Relaxed structures: amorphous Al38Zr24Ta21Nb17 oxide

A learned potential made each cell by melting and quenching, and DFT then relaxed it at 0 K.

A cell of the glass, with its volume free (Al13Nb6O68Ta7Zr8), relaxed in r2SCAN+rVV10:
102
Lattice="10.8215 0 0 0 10.8215 0 0 0 10.8215" pbc="T T T"
Nb 0.939 1.742 0.345
O 10.69 5.861 0.512
O 1.531 10.552 0.508
O 5.624 1.827 0.609
O 2.153 5.02 0.701
Zr 8.582 5.344 0.684
O 0.393 8.208 0.933
O 4.293 10.493 0.903
Al 3.861 4.868 0.976
Al 4.168 8.274 1.318
O 6.759 4.335 1.355
O 8.08 1.266 1.486
O 3.965 6.505 1.539
Zr 6.378 10.673 1.543
O 8.128 6.891 1.738
Zr 1.6 6.666 1.823
O 5.827 8.588 1.824
Zr 3.816 1.634 1.92
O 1.941 2.61 1.881
O 10.75 1.389 2.04
O 9.415 3.956 2.009
Al 1.454 9.78 2.099
O 2.624 8.479 2.162
O 4.378 3.768 2.274
O 7.995 9.713 2.515
O 2.388 0.341 2.796
Ta 8.98 2.352 2.784
Ta 7.372 8.1 3.043
O 5.47 0.917 3.072
Zr 5.971 4.215 3.474
O 0.972 6.138 3.514
O 0.372 9.757 3.487
Ta 1.191 1.754 3.604
O 7.445 2.913 3.734
O 6.923 5.886 3.992
O 3.456 2.119 4.133
O 10.138 1.999 4.261
O 1.379 3.566 4.289
O 6.146 8.769 4.415
O 8.653 7.699 4.523
Al 5.099 1.242 4.78
Al 0.516 5.06 4.788
O 4.486 5.266 4.884
O 9.611 5.063 5.098
O 9.172 10.349 5.137
O 1.433 0.684 5.26
Ta 0.261 9.895 5.343
Zr 3.154 3.703 5.446
O 5.43 2.894 5.503
Nb 8.221 6.187 5.486
O 6.544 0.343 5.599
O 3.939 7.945 5.622
O 0.764 8.102 5.712
O 4.198 10.785 5.677
Nb 5.63 9.401 6.105
O 1.54 5.084 6.204
Ta 4.654 6.334 6.516
O 6.346 7.318 6.469
Al 2.369 8.226 6.488
Nb 8.31 0.42 6.59
Al 2.832 0.525 6.692
O 7.976 2.236 6.686
O 2.823 2.307 6.854
Al 6.512 3.204 6.934
O 6.893 4.954 6.862
O 1.958 9.851 6.938
O 10.358 0.015 7.078
O 3.812 4.629 7.278
O 8.756 6.739 7.259
O 7.311 9.651 7.304
O 2.94 6.958 7.578
Al 2.07 5.43 7.846
O 4.75 9.117 7.811
O 3.713 0.674 8.414
O 5.7 2.858 8.499
O 5.259 6.348 8.489
Nb 7.325 6.374 8.469
O 8.622 0.387 8.647
Zr 3.59 2.772 8.769
Ta 10.672 10.552 8.929
O 1.991 4.057 8.97
O 1.269 0.963 9.147
O 0.847 6.216 9.065
Al 4.973 7.976 9.087
Al 7.716 9.568 9.083
O 1.005 9.005 9.24
O 6.762 8.066 9.359
O 9.391 8.993 9.437
O 7.16 5.058 9.811
O 8.94 6.586 9.787
Zr 3.058 10.436 9.998
O 7.988 2.686 10.06
Nb 10.64 7.574 10.054
O 4.472 4.133 10.325
Al 0.946 4.763 10.268
O 3.887 8.444 10.345
Al 8.377 1.05 10.473
O 0.088 3.235 10.536
Ta 6.28 3.325 10.509
O 7.155 10.517 10.471
O 10.083 0.635 10.569
O 2.999 1.798 10.669

A cell of the glass, with its volume free (Al13Nb6O68Ta7Zr8), relaxed in r2SCAN+rVV10:
102
Lattice="10.6682 0 0 0 10.6682 0 0 0 10.6682" pbc="T T T"
Ta 0.989 0.403 0.161
O 4.012 8.186 0.17
O 6.879 2.979 0.325
O 1.63 7.316 0.272
O 6.88 8.211 0.532
Nb 8.582 9.478 0.515
O 5.512 5.873 0.618
O 1.865 1.818 0.912
O 4.242 2.695 0.855
O 9.664 0.424 1.05
Nb 5.64 1.569 0.992
O 8.093 5.527 1.056
Al 5.295 8.885 1.073
O 4.868 10.557 1.121
O 2.661 4.988 1.209
O 9.358 2.88 1.366
O 10.642 5.809 1.633
Al 2.789 3.238 1.708
O 9.075 8.062 1.687
Zr 0.475 7.984 1.805
O 1.381 9.966 1.85
Ta 7.079 6.742 2.14
O 7.788 10.321 2.421
Al 1.342 5.299 2.647
O 6.202 1.78 2.747
O 1.333 3.519 2.717
O 5.811 8.332 2.717
Zr 8.882 1.536 2.828
O 1.902 6.983 2.957
O 5.854 5.621 3.109
O 3.813 3.685 3.378
Al 6.745 9.542 3.618
O 10.612 1.086 3.698
O 7.985 6.905 3.707
Ta 1.627 10.467 3.724
O 3.092 9.292 3.911
O 9.217 3.296 3.967
O 0.321 9.051 4.05
O 2.344 1.502 4.329
Al 2.777 7.628 4.328
Nb 4.879 4.705 4.408
O 0.609 5.179 4.376
Al 5.975 1.679 4.548
Zr 0.613 3.043 4.508
O 6.435 3.512 4.607
O 5.573 10.512 4.604
O 7.753 1.321 4.894
O 3.914 6.401 4.852
O 7.842 9.085 4.95
Al 8.164 7.237 5.44
Ta 8.196 3.609 5.627
O 8.305 5.415 5.805
Al 0.462 6.164 5.787
O 1.774 7.437 5.834
O 9.883 7.423 5.842
O 1.616 10.344 5.845
O 4.809 2.014 5.922
Al 8.004 10.562 5.916
O 1.982 3.476 6.005
Ta 0.237 9.079 6.181
Al 5.119 9.955 6.261
Zr 2.739 1.439 6.415
O 9.752 2.779 6.45
O 4.749 4.75 6.482
O 9.672 10.579 6.511
O 4.433 8.374 6.65
O 7.198 7.591 6.926
O 6.669 10.416 7.031
O 7.051 3.156 7.097
Zr 3.74 6.514 7.063
O 0.653 5.272 7.254
O 3.861 10.659 7.325
Al 10.008 1.388 7.648
O 1.092 1.81 7.577
Ta 5.27 2.958 7.712
O 3.331 2.747 8.012
Ta 1.628 3.853 8.008
O 0.364 8.763 7.96
O 8.364 1.245 8.372
O 2.485 7.579 8.636
O 2.906 5.149 8.678
O 4.959 7.023 8.707
Nb 6.822 7.821 8.681
Al 6.888 0.234 8.78
Zr 3.737 9.185 8.846
O 5.664 1.579 8.929
O 5.422 4.318 9.071
O 7.495 6.218 9.25
O 5.711 9.5 9.167
O 8.207 9.178 9.261
Al 0.783 7.883 9.436
O 10.523 1.242 9.516
O 10.227 6.52 9.619
O 0.628 3.954 9.721
O 8.642 4.026 9.652
O 2.25 10.255 9.719
Zr 8.736 2.037 10.315
Nb 6.721 4.788 10.309
Zr 3.415 6.279 10.44
O 7.301 0.482 10.633
Nb 10.001 5.046 10.624
O 10.553 9.103 10.599

A cell of the glass, with its volume free (Al12Nb5O64Ta7Zr8), relaxed in r2SCAN+rVV10:
96
Lattice="10.6394 0 0 0 10.6394 0 0 0 10.6394" pbc="T T T"
Ta 9.861 1.769 0.043
O 5.972 8.651 0.134
Nb 10.001 6.955 0.205
O 3.955 6.828 0.519
O 0.415 8.501 0.483
O 3.178 9.291 0.451
O 0.459 3.058 0.756
Ta 4.876 5.023 0.8
O 9.347 0.07 0.865
O 6.74 0.971 0.866
O 2.859 1.83 1.217
O 9.428 5.299 1.271
O 5.614 3.164 1.442
O 8.375 7.543 1.507
O 6.293 6.131 1.586
Al 6.479 8.052 1.71
O 8.96 2.298 1.789
Ta 3.204 8.171 1.996
Nb 8.095 0.317 2.264
Zr 10.168 3.742 2.448
O 3.834 4.637 2.384
O 2.143 6.718 2.454
O 7.074 9.5 2.568
O 4.866 8.065 2.745
Nb 8.192 6.072 2.78
Zr 3.402 2.471 2.915
Al 6.483 3.103 2.987
O 7.756 4.259 3.086
O 4.243 0.63 3.521
O 1.639 3.939 3.475
Al 2.67 5.436 3.531
O 2.258 9.19 3.47
O 7.097 1.557 3.555
O 9.856 5.683 3.728
O 9.269 0.138 3.822
O 1.937 1.427 4.033
O 7.196 7.049 4.021
O 5.139 3.178 4.132
O 10.144 2.558 4.197
Al 2.849 10.622 4.526
Al 1.191 8.416 4.728
O 1.647 6.675 4.937
Zr 5.699 0.861 4.983
O 3.692 5.317 5.002
Ta 1.173 2.907 5.234
Al 10.523 6.137 5.308
O 10.257 7.96 5.345
Nb 9.258 1.117 5.447
Zr 5.995 7.474 5.622
O 5.941 9.56 5.608
Al 4.771 4.015 5.792
O 1.814 9.646 5.832
O 2.95 2.99 5.904
O 0.37 4.48 5.939
O 3.874 0.27 6.058
O 7.544 0.61 6.127
Al 2.947 6.401 6.187
O 3.922 7.869 6.199
O 8.779 2.834 6.346
O 5.881 5.51 6.294
O 0.542 1.54 6.413
O 5.45 2.275 6.387
O 9.819 10.249 6.462
O 9.354 6.123 6.683
O 7.345 8.04 6.956
Al 0.852 10.512 7.128
Al 3.481 9.405 7.186
Ta 9.16 4.329 7.393
Zr 9.372 8.182 7.362
Zr 3.774 1.951 7.589
O 2.109 5.932 7.599
Nb 6.863 10.091 7.601
O 4.402 4.04 7.654
O 2.45 0.137 8.048
O 7.549 4.642 8.155
Al 5.818 5.004 8.157
O 0.45 9.038 8.166
O 5.085 9.402 8.191
O 8.34 9.651 8.531
O 6.514 1 8.612
O 10.419 4.011 8.711
O 2.913 8.402 8.709
O 2.213 2.748 8.788
O 5.296 6.564 8.843
Zr 1.683 4.756 9.053
O 9.275 7.116 9.198
O 4.494 1.867 9.621
O 0.487 0.732 9.725
Ta 4.599 8.048 9.672
O 8.325 2.411 9.783
Zr 1.513 9.596 9.799
O 5.907 4.186 9.95
Ta 6.394 2.181 10.174
Al 3.048 2.581 10.337
O 0.878 5.97 10.425
O 3.267 4.351 10.46

A cell of the glass, with its volume free (Al13Nb6O68Ta7Zr8), relaxed in r2SCAN+rVV10:
102
Lattice="10.6232 0 0 0 10.6232 0 0 0 10.6232" pbc="T T T"
O 2.778 10.145 0.085
Nb 8.926 1.35 0.216
O 10.452 6.881 0.206
O 3.534 4.398 0.263
Ta 5.797 7.696 0.384
O 8.023 10.168 0.398
O 4.67 1.805 0.562
Al 3.046 6.037 0.724
O 1.948 1.671 0.777
O 7.417 2.052 0.922
O 6.675 5.62 1.045
O 10.148 2.754 1.086
Al 0.501 4.291 1.274
Al 3.414 0.638 1.358
O 4.482 6.723 1.479
O 9.06 8.2 1.707
O 1.647 5.757 1.804
Al 5.974 1.736 1.935
O 6.232 8.725 1.936
O 9.57 0.593 2.025
Nb 10.498 7.043 2.159
O 9.865 5.1 2.27
Zr 0.648 1.557 2.468
O 1.185 8.273 2.496
Zr 8.135 9.857 2.549
O 4.773 0.522 2.567
Ta 5.859 5.271 2.703
O 1.345 3.48 2.771
O 2.412 0.555 2.905
O 6.083 3.298 2.93
O 3.941 4.741 3.003
O 3.803 8.839 3.247
O 7.173 0.96 3.276
Al 5.488 8.393 3.636
Al 2.305 8.2 3.827
Nb 2.327 4.757 3.858
Al 9.227 4.864 3.932
O 7.474 5.35 3.874
O 5.456 6.647 4.004
O 9.805 6.85 4.041
O 7.299 8.522 3.983
O 9.628 9.53 4.07
Ta 3.743 0.129 4.348
O 0.322 1.271 4.424
O 8.739 3.133 4.462
O 1.996 6.581 4.565
Ta 6.819 2.314 4.661
O 5.119 1.527 4.847
O 1.979 9.544 4.895
O 0.136 4.594 5.018
Al 0.332 10.203 5.125
O 4.991 9.437 5.212
O 2.887 3.91 5.347
Ta 8.606 8.252 5.312
O 2.889 1.061 5.796
O 6.312 3.822 5.826
Zr 10.266 2.491 5.928
Zr 6.687 5.868 5.922
O 8.759 6.431 6.114
O 8.193 9.913 6.077
Zr 0.326 6.331 6.16
O 10.538 8.459 6.191
O 7.442 1.607 6.38
O 6.749 7.847 6.42
O 4.69 6.149 6.479
O 10.557 0.383 6.722
Al 5.323 8.832 6.846
Zr 3.075 2.631 6.969
O 1.038 3.108 7.205
O 9.018 3.364 7.3
O 1.915 6.482 7.529
Ta 7.659 0.121 7.678
Al 0.11 9.464 7.74
O 3.938 8.321 7.84
O 4.991 2.423 7.895
Zr 6.903 3.215 7.859
O 6.971 5.251 7.885
O 5.986 10.08 7.898
O 10.387 5.569 8.016
Nb 3.796 6.256 8.037
O 3.493 4.396 8.289
O 9.004 9.675 8.473
O 1.773 9.909 8.487
O 0.073 8.035 8.8
Nb 10.084 3.882 8.873
O 7.847 1.564 8.981
O 2.764 1.94 8.955
Al 0.851 6.499 9.279
O 10.474 1.981 9.365
Al 3.152 8.925 9.398
O 5.181 6.341 9.491
O 6.034 3.799 9.742
O 8.539 4.373 9.742
Al 6.948 5.459 9.738
Ta 1.416 0.735 9.784
Nb 4.27 3.114 9.796
O 2.55 7.106 9.94
O 7.505 7.331 10.006
O 0.819 4.677 10.122
Zr 9.244 8.516 10.225
O 4.809 8.924 10.153
O 10.528 10.371 10.453

A cell of the glass, with its volume free (Al13Nb6O68Ta7Zr8), relaxed in r2SCAN+rVV10:
102
Lattice="10.6896 0 0 0 10.6896 0 0 0 10.6896" pbc="T T T"
O 7.872 10.534 0.218
O 10.184 2.505 0.732
O 0.168 5.091 0.715
O 10.382 9.463 0.67
Zr 5.243 9.941 0.746
Zr 6.898 6.291 0.803
O 6.754 8.371 0.814
O 1.29 7.248 1.129
Zr 1.917 9.244 1.071
Nb 8.669 9.047 1.289
O 1.944 2.612 1.533
O 4.378 3.343 1.542
O 9.067 7.131 1.701
O 5.833 0.81 1.918
O 8.134 2.003 1.9
Ta 6.2 2.788 1.851
O 3.462 10.392 1.894
O 7.082 4.502 2.119
Al 9.732 2.591 2.419
Ta 10.398 5.94 2.488
Nb 2.824 3.652 2.796
O 9.647 4.284 2.793
O 1.625 5.147 2.832
O 6.493 6.707 2.903
O 3.258 7.865 2.898
O 8.481 9.738 2.922
O 1.332 9.818 2.927
O 5.253 9.448 3.387
Al 5.7 0.519 3.676
O 5.836 2.454 3.714
Al 7.36 5.367 3.724
O 10.465 1.91 3.824
O 3.834 5.175 3.846
Ta 2.994 9.789 3.79
O 0.545 6.974 3.941
Al 5.954 7.957 3.944
Nb 2.462 6.642 4.092
O 2.415 2.711 4.284
O 8.867 6.087 4.262
O 4.156 0.617 4.591
Al 8.265 9.97 4.71
O 7.09 0.59 4.784
O 7.271 8.527 4.999
O 6.47 4.636 5.053
O 2.401 8.401 5.064
O 1.97 0.042 5.284
O 8.487 3.04 5.337
O 0.204 4.583 5.407
O 5.226 7.19 5.361
O 9.818 10.001 5.38
Ta 10.382 2.816 5.465
Zr 6.58 2.488 5.708
Zr 4.659 5.089 5.806
Al 9.789 5.941 5.758
Ta 3.004 1.581 5.956
O 4.322 3.085 5.998
O 2.775 6.186 6
Zr 0.687 9.189 6.206
O 1.225 2.134 6.585
O 10.258 7.385 6.709
Nb 6.39 8.191 6.802
O 5.603 1.192 7.097
O 7.212 9.751 7.243
O 9.686 2.437 7.343
O 8.991 5.256 7.256
Al 3.343 7.194 7.447
O 6.773 3.332 7.642
O 2.267 8.65 7.622
O 3.17 0.866 7.696
O 4.625 5.754 7.689
O 4.693 8.446 7.693
O 7.476 7.121 7.751
O 0.364 10.417 7.772
Al 8.481 3.665 7.86
Al 0.259 1.486 8.181
Ta 9.333 6.863 8.567
O 7.596 1.216 8.833
Nb 5.658 1.785 8.821
Zr 3.427 9.839 8.804
O 0.101 5.327 9.026
Al 7.562 10.104 8.97
O 4.408 3.354 9.117
O 2.902 6.632 9.104
O 8.907 8.885 9.122
O 1.093 2.673 9.326
Al 4.17 5.201 9.367
O 0.309 7.769 9.36
O 5.768 10.254 9.402
Al 10.612 9.709 9.458
O 9.92 0.76 9.592
O 8.893 3.452 9.582
O 8.366 6.227 10.035
O 1.675 10.195 9.968
O 4.15 1.036 10.171
Al 10.551 3.805 10.171
Nb 1.351 6.272 10.181
Zr 2.843 2.611 10.387
O 2.674 4.69 10.432
O 5.385 5.747 10.514
Ta 8.54 1.729 10.589
O 6.592 2.498 10.637
O 3.743 8.841 10.63

A cell of the glass, with its volume free (Al12Nb5O64Ta7Zr8), relaxed in r2SCAN+rVV10:
96
Lattice="10.5582 0 0 0 10.5582 0 0 0 10.5582" pbc="T T T"
O 7.655 6.736 0.112
O 3.07 10.393 0.309
Al 9.267 5.793 0.553
Al 5.756 2.894 0.677
O 3.172 6.071 0.669
O 10.094 7.345 0.682
O 5.258 7.81 0.68
Nb 0.808 2.871 0.772
O 0.49 4.944 0.783
Ta 1.321 6.872 0.799
Ta 7.013 8.495 0.857
O 6.039 10.284 0.923
O 1.128 0.978 1.141
O 5.431 4.517 1.26
O 1.945 8.419 1.677
O 4.427 1.999 1.895
Zr 4.873 6.217 1.886
O 6.891 2.084 1.984
O 8.289 9.269 2.077
O 8.912 5.206 2.212
Ta 2.277 10.247 2.161
Al 5.608 0.729 2.384
O 1.992 3.497 2.35
O 10.041 2.861 2.481
O 6.755 7.158 2.581
O 4.166 10.031 2.608
O 1.238 6.313 2.864
Al 3.269 2.528 3.112
O 0.471 10.103 3.236
Zr 0.378 4.516 3.315
Zr 8.149 2.775 3.399
O 2.339 1.068 3.603
Nb 7.937 6.109 3.639
Nb 9.24 9.57 3.645
O 4.005 6.69 3.71
O 6.724 4.49 3.775
Al 2.324 7.282 3.81
O 9.263 7.451 3.865
O 8.65 0.808 3.991
O 5.804 0.341 4.114
O 2.53 9.02 4.054
O 4.128 3.244 4.43
Al 4.308 9.886 4.403
O 9.252 4.383 4.584
O 7.722 9.147 4.868
O 1.282 4.124 5.147
Ta 1.458 10.363 5.229
O 7.247 2.464 5.311
O 10.432 9.127 5.399
Zr 5.627 3.816 5.462
O 2.233 6.698 5.512
O 7.737 6.187 5.556
O 4.749 8.594 5.551
O 3.374 0.229 5.681
Zr 7.119 0.441 5.727
Al 4.055 7.007 5.75
O 0.584 1.299 5.894
Al 2.564 4.833 6.229
O 4.343 5.316 6.176
Al 9.062 4.908 6.324
Zr 8.802 7.988 6.254
Al 0.806 2.914 6.442
O 10.126 6.344 6.57
O 5.607 0.05 6.904
O 1.935 9.291 6.863
O 8.448 9.993 6.995
O 2.453 3.14 7.08
O 5.194 2.787 7.185
O 9.916 3.536 7.226
Nb 4.031 9.601 7.334
Zr 1.19 7.413 7.416
O 7.652 4.534 7.508
O 3.66 7.58 7.517
O 2.041 5.554 7.779
O 7.541 7.46 7.813
O 10.036 8.416 8.054
O 3.05 0.666 8.379
Ta 3.833 2.538 8.399
O 8.451 1.344 8.524
Nb 9.211 10.044 8.743
Ta 8.561 3.171 8.899
Ta 7.303 6.004 8.85
O 5.506 6.071 9.044
O 4.804 9.406 9.016
Zr 3.514 6.115 9.142
O 0.314 0.086 9.298
O 3.826 4.157 9.27
O 9.051 5.119 9.495
O 1.717 7.347 9.51
Al 1.878 0.657 9.81
O 4.966 1.767 9.93
O 1.979 2.472 9.88
O 7.982 9.31 9.949
O 7.045 3.39 9.951
Al 4.743 0.026 10.286
O 9.828 2.766 10.29
